Relaxed surfaces of SiGeHf2Te2 (P-4m2)

Miller indices refer to the conventional cell with roughly a = 3.7 Å, c = 10.3 Å. A slab's termination, or an adsorbate's site, needn't be the most stable one. Unless it was free, the lattice is the bulk crystal's, which may come from another functional.

A (001) slab (2 Ge, 4 Hf, 2 Si and 4 Te atoms), relaxed in r2SCAN:
12
Lattice="3.6914 0 0 0 3.6914 0 0 0 32.2482" pbc="T T F"
Te 0 1.846 7.536
Hf 1.846 0 8.906
Si 0 0 11.016
Ge 1.846 1.846 11.015
Hf 0 1.846 13.127
Te 1.846 0 14.486
Te 0 1.846 17.763
Hf 1.846 0 19.122
Si 0 0 21.232
Ge 1.846 1.846 21.233
Hf 0 1.846 23.342
Te 1.846 0 24.713
